Relaxed surfaces of TlCZr3 (Pm-3m)

Miller indices refer to the conventional cell with roughly a = 4.6 Å. A slab's termination, or an adsorbate's site, needn't be the most stable one. Unless it was free, the lattice is the bulk crystal's, which may come from another functional.

A (100) slab (3 C, 3 Tl and 9 Zr atoms), relaxed in r2SCAN with the first 5 atoms held:
15
Lattice="4.5708 0 0 0 4.5708 0 0 0 26.4269" pbc="T T F"
Tl 0 0 12.071
Zr 2.285 2.285 12.071
Zr 2.285 0 14.356
Zr 0 2.285 14.356
C 2.285 2.285 14.356
Tl 0 0 7.581
Zr 2.285 2.285 7.584
Zr 2.285 0 9.831
Zr 0 2.285 9.831
C 2.285 2.285 9.77
Zr 2.285 2.285 16.631
Tl 0 0 16.657
Zr 2.285 0 18.831
Zr 0 2.285 18.831
C 2.285 2.285 19.071

A (110) slab (5 C, 5 Tl and 15 Zr atoms), relaxed in r2SCAN:
25
Lattice="4.5708 0 0 0 6.464 0 0 0 31.1601" pbc="T T F"
Zr 2.285 1.733 7.875
C 2.285 0.026 9.054
Zr 0 6.287 9.086
Tl 0 3.102 9.189
Zr 2.285 4.725 10.554
Zr 2.285 1.516 10.885
Tl 0 0.032 12.32
C 2.285 3.265 12.335
Zr 0 3.338 12.389
Zr 2.285 4.928 13.924
Zr 2.285 1.707 14.019
Zr 0 0.007 15.58
C 2.285 0.035 15.58
Tl 0 3.272 15.58
Zr 2.285 1.707 17.141
Zr 2.285 4.928 17.236
Tl 0 0.032 18.84
Zr 0 3.338 18.771
C 2.285 3.265 18.825
Zr 2.285 1.516 20.275
Zr 2.285 4.725 20.606
Tl 0 3.102 21.971
C 2.285 0.026 22.106
Zr 0 6.287 22.074
Zr 2.285 1.733 23.285

A (111) slab (12 C, 12 Tl and 36 Zr atoms), relaxed in r2SCAN:
60
Lattice="6.464 0 0 0 11.1961 0 0 0 30.8336" pbc="T T F"
C 0 11.179 7.843
Zr 1.638 0.961 8.682
Zr 4.826 0.961 8.682
Tl 0 3.752 8.735
Zr 0 9.279 8.681
Zr 1.562 6.543 8.848
Zr 4.902 6.543 8.848
Tl 3.232 9.313 8.785
Zr 3.232 3.696 8.858
C 3.232 1.915 10.103
C 0 7.433 10.134
Tl 0 0.007 11.382
Zr 3.232 0.022 11.427
Tl 3.232 5.595 11.418
Zr 1.622 2.775 11.496
Zr 4.842 2.775 11.496
Zr 0 5.604 11.521
Zr 1.601 8.404 11.461
Zr 4.863 8.404 11.461
C 0 3.722 12.794
C 3.232 9.34 12.758
Zr 0 1.857 14.096
Tl 3.232 1.865 14.11
Zr 1.62 4.67 14.102
Zr 4.844 4.67 14.102
Tl 0 7.467 14.127
Zr 3.232 7.465 14.083
Zr 1.61 10.272 14.066
Zr 4.854 10.272 14.066
C 3.232 5.61 15.421
C 0 11.184 15.413
Zr 1.612 0.928 16.731
Zr 4.852 0.928 16.731
Tl 0 3.733 16.723
Zr 3.232 3.741 16.738
Tl 3.232 9.327 16.706
Zr 1.622 6.522 16.768
Zr 4.842 6.522 16.768
Zr 0 9.329 16.751
C 3.232 1.876 18.039
C 0 7.454 18.076
Zr 1.61 2.823 19.338
Zr 4.854 2.823 19.338
Zr 3.232 11.19 19.312
Tl 0 0.003 19.415
Zr 0 5.576 19.407
Zr 1.631 8.39 19.373
Zr 4.833 8.39 19.373
Tl 3.232 5.591 19.451
C 0 3.683 20.731
C 3.232 9.361 20.699
Zr 0 1.902 21.976
Tl 0 7.481 22.049
Zr 1.67 10.252 21.986
Zr 4.794 10.252 21.986
Tl 3.232 1.846 22.098
Zr 1.594 4.637 22.152
Zr 4.87 4.637 22.152
Zr 3.232 7.516 22.152
C 3.232 5.615 22.99

A (221) slab (14 C, 14 Tl and 42 Zr atoms), relaxed in r2SCAN:
70
Lattice="6.464 0 0 0 19.3921 0 0 0 25.6651" pbc="T T F"
Zr 3.232 0.22 7.441
Tl 0 19.359 7.612
C 3.232 2.075 8.321
Zr 1.586 16.785 8.288
Zr 4.878 16.785 8.288
Zr 1.707 7.008 8.466
Zr 4.757 7.008 8.466
C 0 11.943 8.586
Zr 3.232 4.296 8.861
Zr 0 14.017 8.865
Tl 3.232 14.027 8.92
Tl 0 4.413 9.018
Zr 1.65 11.174 9.59
Zr 4.814 11.174 9.59
Zr 1.561 1.718 9.725
Zr 4.903 1.718 9.725
C 0 16.207 9.71
C 3.232 6.395 9.868
Tl 3.232 18.372 10.459
Tl 0 8.606 10.575
Zr 0 18.322 10.664
Zr 3.232 8.553 10.763
C 3.232 10.771 11.233
C 0 1.11 11.298
Zr 1.588 15.63 11.279
Zr 4.876 15.63 11.279
Zr 1.636 5.855 11.399
Zr 4.828 5.855 11.399
Tl 0 12.904 11.922
Tl 3.232 3.202 12.009
Zr 3.232 12.909 11.98
Zr 0 3.202 12.191
Zr 1.616 0.539 12.833
Zr 4.848 0.539 12.833
Zr 1.616 10.235 12.833
Zr 4.848 10.235 12.833
C 3.232 15.068 12.754
C 0 5.402 12.911
Zr 3.232 17.268 13.474
Zr 0 7.56 13.685
Tl 3.232 7.566 13.743
Tl 0 17.267 13.656
Zr 1.596 14.614 14.266
Zr 4.868 14.614 14.266
Zr 1.644 4.84 14.386
Zr 4.82 4.84 14.386
C 0 9.698 14.432
C 3.232 19.359 14.367
Zr 0 11.917 14.902
Zr 3.232 2.148 15.001
Tl 3.232 11.863 15.091
Tl 0 2.098 15.206
C 0 14.074 15.797
Zr 1.671 18.751 15.94
Zr 4.793 18.751 15.94
C 3.232 4.263 15.955
Zr 1.582 9.295 16.075
Zr 4.882 9.295 16.075
Tl 3.232 16.057 16.647
Tl 0 6.442 16.745
Zr 3.232 6.453 16.8
Zr 0 16.173 16.804
C 3.232 8.526 17.079
Zr 1.525 13.462 17.199
Zr 4.939 13.462 17.199
C 0 18.395 17.344
Zr 1.646 3.684 17.377
Zr 4.818 3.684 17.377
Tl 3.232 1.111 18.053
Zr 0 0.857 18.224

A (211) slab (6 C, 6 Tl and 18 Zr atoms), relaxed in r2SCAN with the first 10 atoms held:
30
Lattice="6.464 0 0 0 7.9168 0 0 0 25.2631" pbc="T T F"
Zr 1.616 2.639 11.232
Zr 4.848 2.639 11.232
C 0 1.319 12.165
Tl 0 5.278 12.165
Zr 3.232 5.278 12.165
Zr 1.616 0 13.098
Zr 4.848 0 13.098
Zr 0 2.639 14.031
Tl 3.232 2.639 14.031
C 3.232 6.597 14.031
Zr 1.632 0.187 7.828
Zr 4.832 0.187 7.828
Zr 3.232 2.894 8.306
C 0 6.704 8.331
Tl 0 2.692 8.435
Zr 1.59 5.308 9.272
Zr 4.874 5.308 9.272
C 3.232 3.948 10.245
Tl 3.232 0.02 10.369
Zr 0 7.83 10.393
Zr 1.605 5.239 14.885
Zr 4.859 5.239 14.885
Tl 0 0.008 15.875
C 0 3.948 15.93
Zr 3.232 7.763 16.045
Zr 1.585 2.569 16.927
Zr 4.879 2.569 16.927
C 3.232 1.401 17.422
Tl 3.232 5.056 17.614
Zr 0 5.318 17.561

A (111) slab (6 C, 6 Tl and 18 Zr atoms), relaxed in r2SCAN with the first 10 atoms held:
30
Lattice="6.464 0 0 3.232 5.598 0 0 0 29.5141" pbc="T T F"
C 3.232 1.866 12.778
Zr 1.616 0.933 14.097
Zr 4.848 0.933 14.097
Zr 3.232 3.732 14.097
Tl 6.464 3.732 14.097
C 0 0 15.417
Tl 3.232 1.866 16.736
Zr 6.464 1.866 16.736
Zr 4.848 4.665 16.736
Zr 8.08 4.665 16.736
C 0 0 7.834
Zr 6.464 1.885 8.711
Zr 4.864 4.656 8.711
Zr 8.064 4.656 8.711
Tl 3.232 1.866 8.845
C 6.464 3.732 10.122
Tl 0 0 11.406
Zr 4.865 2.809 11.483
Zr 8.063 2.809 11.483
Zr 6.464 5.578 11.483
C 6.464 3.732 18.049
Tl 0 0 19.4
Zr 4.852 2.801 19.37
Zr 8.076 2.801 19.37
Zr 6.464 5.594 19.37
C 3.232 1.866 20.687
Zr 1.65 0.953 21.962
Zr 4.814 0.953 21.962
Zr 3.232 3.692 21.962
Tl 6.464 3.732 22.208

A (221) slab (7 C, 7 Tl and 21 Zr atoms), relaxed in r2SCAN with the first 15 atoms held:
35
Lattice="6.464 0 0 3.232 9.6961 0 0 0 24.9033" pbc="T T F"
C 3.232 0 10.547
Zr 1.616 4.848 10.547
Zr 4.848 4.848 10.547
Zr 3.232 2.155 11.309
Tl 6.464 2.155 11.309
C 3.232 4.309 12.071
Zr 4.848 9.157 12.071
Zr 8.08 9.157 12.071
Zr 3.232 6.464 12.833
Tl 6.464 6.464 12.833
Zr 1.616 3.771 13.594
Zr 4.848 3.771 13.594
C 3.232 8.619 13.594
Tl 3.232 1.077 14.356
Zr 6.464 1.077 14.356
Zr 4.939 6.005 7.654
Zr 7.989 6.005 7.654
C 6.464 1.184 7.843
Zr 6.464 3.249 8.102
Tl 3.232 3.288 8.196
Zr 1.647 0.473 8.897
Zr 4.817 0.473 8.897
C 6.464 5.366 9.047
Tl 3.232 7.581 9.77
Zr 6.464 7.527 9.92
C 6.464 3.246 15.159
Zr 4.794 8.005 15.186
Zr 8.134 8.005 15.186
Tl 3.232 5.336 15.954
Zr 6.464 5.416 16.029
Zr 1.591 2.687 16.602
Zr 4.873 2.687 16.602
C 6.464 7.643 16.569
Tl 6.464 0.084 17.343
Zr 6.464 9.546 17.396

A (311) slab (16 C, 16 Tl and 48 Zr atoms), relaxed in r2SCAN:
80
Lattice="11.1961 0 0 -3.732 12.3777 0 0 0 26.0251" pbc="T T F"
C 5.492 11.781 7.8
Tl 2.08 0.636 8.333
Tl 0.179 6.797 8.292
Zr 7.61 0.605 8.356
Zr 0.853 3.622 8.371
Zr -0.973 9.845 8.352
Zr 4.819 9.884 8.358
Zr 6.649 3.734 8.55
Zr 5.743 6.752 8.561
C 5.699 1.799 8.832
C 3.87 7.837 8.825
Zr 3.791 2.886 9.441
Zr 2.876 5.877 9.418
Zr 1.942 9.022 9.395
Zr 1.022 12.122 9.422
Zr 6.847 12.189 9.37
Zr 8.7 5.998 9.479
Tl 9.348 2.821 9.57
Tl 7.506 9.007 9.553
C 1.892 3.948 10.224
C 0.061 10.142 10.186
Tl 3.753 11.256 10.95
Zr 6.446 1.896 11.041
Zr 0.042 5.062 11.009
Zr -0.878 8.193 11.012
Zr 4.546 8.167 11.036
Zr -1.781 11.255 11.049
Zr 0.984 2.005 11.051
Tl 5.597 5.061 11.052
C 0.02 0.001 11.595
C 9.322 6.192 11.607
Zr 9.321 1.103 12.247
Zr 8.375 4.201 12.234
Zr 7.436 7.32 12.227
Zr 6.523 10.412 12.236
Tl 3.733 1.139 12.296
Zr 2.863 4.25 12.314
Tl 1.87 7.304 12.285
Zr 1.032 10.43 12.267
C 7.469 2.238 13.018
C 5.593 8.452 13.007
Tl -0.004 3.386 13.74
Zr -0.997 6.439 13.712
Tl -1.867 9.551 13.729
Zr 0.834 0.26 13.758
Zr 6.54 0.278 13.79
Zr 5.626 3.369 13.798
Zr 4.687 6.489 13.791
Zr 3.741 9.587 13.778
C 3.74 4.498 14.419
C 1.846 10.689 14.43
Zr 2.744 2.496 15.013
Zr 8.516 2.523 14.989
Zr 1.824 5.628 15.016
Tl 7.465 5.629 14.973
Zr 0.882 8.685 14.974
Zr 6.616 8.794 14.984
Zr -0.085 11.812 14.976
Tl 5.577 11.812 15.075
C 1.805 0.548 15.839
C -0.026 6.741 15.801
Tl 5.556 1.683 16.472
Zr 4.362 4.692 16.546
Tl 3.714 7.869 16.455
Zr -0.076 1.668 16.63
Zr -1.01 4.813 16.608
Zr -1.925 7.804 16.584
Zr -2.888 10.945 16.604
Zr 2.483 10.878 16.656
C 9.192 2.853 17.2
C 7.363 8.891 17.193
Zr 7.319 3.938 17.464
Zr 6.413 6.956 17.475
Zr 2.839 0.844 17.673
Zr 8.243 0.805 17.668
Tl 1.687 3.893 17.733
Zr 1.013 7.068 17.654
Tl -0.214 10.054 17.692
Zr 5.452 10.085 17.669
C 3.838 11.286 18.226
